Relaxed surfaces of Zr3O3N2 (Cmcm)

Miller indices refer to the conventional cell with roughly a = 4.0 Å, b = 10.7 Å, c = 10.7 Å. A slab's termination, or an adsorbate's site, needn't be the most stable one. Unless it was free, the lattice is the bulk crystal's, which may come from another functional.

A (110) slab (12 N, 18 O and 18 Zr atoms), relaxed in r2SCAN:
48
Lattice="5.6933 0 0 0 10.6463 0 0 0 24.8283" pbc="T T F"
N 1.446 6.152 7.55
N 1.446 9.818 7.55
O 2.057 2.662 7.813
Zr 2.364 7.985 8.044
Zr 2.793 0.624 8.198
Zr 2.793 4.7 8.198
O 3.895 6.563 8.493
O 3.895 9.406 8.493
O 4.8 1.226 8.69
O 4.8 4.097 8.69
Zr 0.049 5.955 9.109
Zr 0.049 10.014 9.109
Zr 0.539 2.662 9.277
O 1.078 7.985 9.61
N 1.62 0.822 9.794
N 1.62 4.501 9.794
N 5.548 6.163 11.275
N 5.548 9.807 11.275
O 0.369 2.662 11.439
Zr 0.9 7.985 11.744
Zr 1.382 0.605 11.905
Zr 1.382 4.718 11.905
O 2.373 6.556 12.274
O 2.373 9.413 12.274
O 3.256 1.233 12.554
O 3.256 4.09 12.554
Zr 4.247 5.928 12.923
Zr 4.247 10.042 12.923
Zr 4.729 2.662 13.085
O 5.261 7.985 13.39
N 0.081 0.84 13.553
N 0.081 4.483 13.553
N 4.01 6.145 15.034
N 4.01 9.824 15.034
O 4.551 2.662 15.218
Zr 5.091 7.985 15.551
Zr 5.58 0.632 15.719
Zr 5.58 4.691 15.719
O 0.829 6.549 16.138
O 0.829 9.421 16.138
O 1.734 1.24 16.335
O 1.734 4.083 16.335
Zr 2.837 5.947 16.63
Zr 2.837 10.023 16.63
Zr 3.265 2.662 16.785
O 3.573 7.985 17.016
N 4.183 0.829 17.279
N 4.183 4.494 17.279

A (010) slab (8 N, 12 O and 12 Zr atoms), relaxed in r2SCAN:
32
Lattice="4.0483 0 0 0 10.6463 0 0 0 24.7144" pbc="T T F"
O 0 6.455 7.545
O 0 9.514 7.545
Zr 0 0.463 8.668
Zr 0 4.861 8.668
Zr 0 7.985 8.838
N 2.024 0.819 9.166
N 2.024 4.504 9.166
O 0 2.662 9.629
O 2.024 7.985 9.656
Zr 2.024 2.662 10.272
N 0 6.15 10.253
N 0 9.82 10.253
Zr 2.024 5.978 10.862
Zr 2.024 9.992 10.862
O 2.024 1.231 11.874
O 2.024 4.093 11.874
O 2.024 6.554 12.84
O 2.024 9.416 12.84
Zr 2.024 0.654 13.853
Zr 2.024 4.669 13.853
Zr 2.024 7.985 14.442
N 0 0.826 14.461
N 0 4.497 14.461
O 2.024 2.662 15.058
O 0 7.985 15.086
N 2.024 6.142 15.549
N 2.024 9.827 15.549
Zr 0 2.662 15.877
Zr 0 5.786 16.046
Zr 0 10.184 16.046
O 0 1.132 17.17
O 0 4.191 17.17

A (100) slab (24 N, 36 O and 36 Zr atoms), relaxed in r2SCAN:
96
Lattice="10.6426 0 0 0 10.6463 0 0 0 25.1207" pbc="T T F"
O 0.42 1.223 7.393
O 0.42 4.1 7.393
O 10.223 6.546 7.393
O 10.223 9.423 7.393
N 3.066 0.853 7.52
O 8.232 2.662 7.526
N 3.066 4.47 7.52
N 7.577 6.176 7.52
O 2.411 7.985 7.526
N 7.577 9.794 7.52
Zr 9.065 0.621 7.603
Zr 1.99 2.662 7.634
Zr 9.065 4.703 7.603
Zr 1.578 5.944 7.603
Zr 8.653 7.985 7.634
Zr 1.578 10.026 7.603
Zr 7.382 2.662 9.445
Zr 3.261 7.985 9.445
Zr 3.803 0.643 9.456
N 8.548 0.811 9.527
O 5.817 1.23 9.47
O 5.817 4.093 9.47
N 8.548 4.512 9.527
Zr 3.803 4.68 9.456
Zr 6.839 5.966 9.456
N 2.094 6.135 9.527
O 4.825 6.553 9.47
O 4.825 9.416 9.47
N 2.094 9.835 9.527
Zr 6.839 10.003 9.456
O 2.64 2.662 9.563
O 8.002 7.985 9.563
N 3.181 0.844 11.542
O 8.023 2.662 11.507
N 3.181 4.479 11.542
N 7.462 6.167 11.542
O 2.62 7.985 11.507
N 7.462 9.802 11.542
Zr 9.119 0.601 11.577
O 0.462 1.233 11.579
Zr 2.032 2.662 11.607
O 0.462 4.09 11.579
Zr 9.119 4.722 11.577
Zr 1.524 5.924 11.577
O 10.181 6.556 11.579
Zr 8.611 7.985 11.607
O 10.181 9.413 11.579
Zr 1.524 10.045 11.577
Zr 3.798 0.601 13.544
O 5.783 1.233 13.542
Zr 7.353 2.662 13.514
O 5.783 4.09 13.542
Zr 3.798 4.722 13.544
Zr 6.845 5.924 13.544
O 4.859 6.556 13.542
Zr 3.29 7.985 13.514
O 4.859 9.413 13.542
Zr 6.845 10.045 13.544
N 8.502 0.844 13.578
O 2.701 2.662 13.614
N 8.502 4.479 13.578
N 2.14 6.167 13.578
O 7.941 7.985 13.614
N 2.14 9.802 13.578
N 3.227 0.811 15.594
O 7.962 2.662 15.558
N 3.227 4.512 15.594
N 7.415 6.135 15.594
O 2.681 7.985 15.558
N 7.415 9.835 15.594
Zr 9.125 0.643 15.665
O 0.496 1.23 15.65
Zr 2.06 2.662 15.676
O 0.496 4.093 15.65
Zr 9.125 4.68 15.665
Zr 1.518 5.966 15.665
O 10.146 6.553 15.65
Zr 8.582 7.985 15.676
O 10.146 9.416 15.65
Zr 1.518 10.003 15.665
Zr 3.743 0.621 17.517
Zr 7.311 2.662 17.487
Zr 3.743 4.703 17.517
Zr 6.899 5.944 17.517
Zr 3.332 7.985 17.487
Zr 6.899 10.026 17.517
N 8.387 0.853 17.601
O 2.911 2.662 17.595
N 8.387 4.47 17.601
N 2.255 6.176 17.601
O 7.732 7.985 17.595
N 2.255 9.794 17.601
O 5.741 1.223 17.728
O 5.741 4.1 17.728
O 4.902 6.546 17.728
O 4.902 9.423 17.728

A (023) slab (16 N, 24 O and 24 Zr atoms), relaxed in r2SCAN:
64
Lattice="4.0483 0 0 2.0241 19.1883 0 0 0 26.4205" pbc="T T F"
O 4.048 3.192 7.583
O 2.024 9.309 8.006
O 4.048 6.778 8.136
N 2.024 0.637 8.273
N 2.024 13.241 8.257
Zr 4.048 1.444 8.476
Zr 2.024 7.346 8.486
Zr 2.024 11.166 8.789
Zr 4.048 13.711 8.866
Zr 4.048 4.615 8.988
N 2.024 5.254 9.248
N 4.048 11.568 9.269
Zr 4.048 18.004 9.267
O 4.048 15.842 9.364
O 2.024 18.424 9.601
O 4.048 2.61 10.112
O 2.024 7.708 10.446
O 2.024 11.056 11.02
O 4.048 13.694 10.96
N 4.048 5.109 11.225
Zr 2.024 5.715 11.342
N 4.048 17.896 11.333
Zr 4.048 11.604 11.383
Zr 4.048 15.685 11.555
Zr 2.024 18.265 11.866
Zr 4.048 3.186 12.124
Zr 2.024 8.976 12.093
N 2.024 16.07 12.104
N 4.048 9.624 12.229
O 4.048 1.069 12.455
O 2.024 3.731 12.534
O 2.024 7.072 12.986
O 4.048 12.104 13.435
O 4.048 15.445 13.886
O 2.024 18.107 13.965
N 2.024 9.552 14.192
N 4.048 3.105 14.317
Zr 4.048 10.199 14.327
Zr 2.024 15.99 14.297
Zr 4.048 0.911 14.555
Zr 2.024 3.491 14.865
Zr 2.024 7.572 15.037
N 2.024 1.28 15.088
Zr 4.048 13.461 15.078
N 2.024 14.066 15.196
O 4.048 8.12 15.401
O 2.024 5.481 15.46
O 4.048 11.468 15.974
O 2.024 16.566 16.309
O 4.048 0.752 16.82
O 2.024 3.334 17.056
Zr 2.024 1.172 17.153
N 2.024 7.607 17.151
N 4.048 13.921 17.173
Zr 2.024 14.561 17.433
Zr 2.024 5.465 17.554
Zr 4.048 8.01 17.632
Zr 4.048 11.83 17.935
Zr 2.024 17.732 17.944
N 4.048 18.539 18.147
N 4.048 5.935 18.163
O 2.024 12.398 18.284
O 4.048 9.867 18.415
O 2.024 15.984 18.837
